Relaxed surfaces of ReTe2 (P-1)

Miller indices refer to the conventional cell with roughly a = 7.1 Å, b = 7.2 Å, c = 7.8 Å, alpha = 73.9°, beta = 76.1°, gamma = 61.1°. A slab's termination, or an adsorbate's site, needn't be the most stable one. Unless it was free, the lattice is the bulk crystal's, which may come from another functional.

A (001) slab (8 Re and 16 Te atoms), relaxed in r2SCAN+rVV10:
24
Lattice="6.9305 0 0 3.4122 6.1538 0 0 0 25.2627" pbc="T T F"
Te 9.502 5.234 6.971
Te 5.916 5.557 7.237
Te 4.344 2.196 7.527
Te 7.643 2.414 7.728
Re 7.951 5.974 8.977
Re 3.974 6.131 9.033
Re 2.759 3.657 9.086
Re 5.715 3.816 9.142
Te 2.609 1.221 10.386
Te 5.91 1.444 10.587
Te 7.75 4.237 10.89
Te 4.161 4.544 11.151
Te 0.848 0.84 14.111
Te 4.19 1.147 14.373
Te 6.03 3.94 14.676
Te 2.4 4.163 14.877
Re 6.225 1.567 16.121
Re 2.25 1.727 16.177
Re 4.448 5.406 16.23
Re 7.401 5.563 16.285
Te 4.297 2.97 17.535
Te 7.596 3.187 17.736
Te 9.436 5.981 18.026
Te 2.438 0.15 18.292

A (001) slab (12 Re and 24 Te atoms), relaxed in r2SCAN+rVV10 with the first 12 atoms held:
36
Lattice="6.9305 0 0 3.4122 6.1538 0 0 0 31.8911" pbc="T T F"
Te 0.843 0.861 13.888
Te 4.176 1.188 14.146
Te 6.028 3.953 14.459
Te 2.389 4.195 14.658
Re 6.212 1.585 15.867
Re 2.238 1.756 15.92
Re 4.441 5.422 15.971
Re 7.397 5.593 16.024
Te 4.291 2.983 17.233
Te 7.582 3.226 17.432
Te 9.433 5.99 17.745
Te 2.424 0.163 18.003
Te 9.498 5.234 6.739
Te 5.912 5.557 7.005
Te 4.34 2.198 7.295
Te 7.638 2.414 7.496
Re 7.947 5.975 8.746
Re 3.97 6.132 8.801
Re 2.756 3.658 8.855
Re 5.711 3.817 8.91
Te 2.606 1.221 10.153
Te 5.906 1.444 10.354
Te 7.746 4.237 10.658
Te 4.158 4.546 10.921
Te 2.521 2.633 20.971
Te 5.864 2.942 21.233
Te 7.704 5.734 21.537
Te 4.073 5.957 21.738
Re 7.899 3.361 22.981
Re 3.923 3.521 23.036
Re 2.709 1.047 23.09
Re 5.663 1.204 23.145
Te 5.971 4.764 24.395
Te 9.27 4.981 24.597
Te 7.698 1.621 24.886
Te 4.112 1.944 25.152
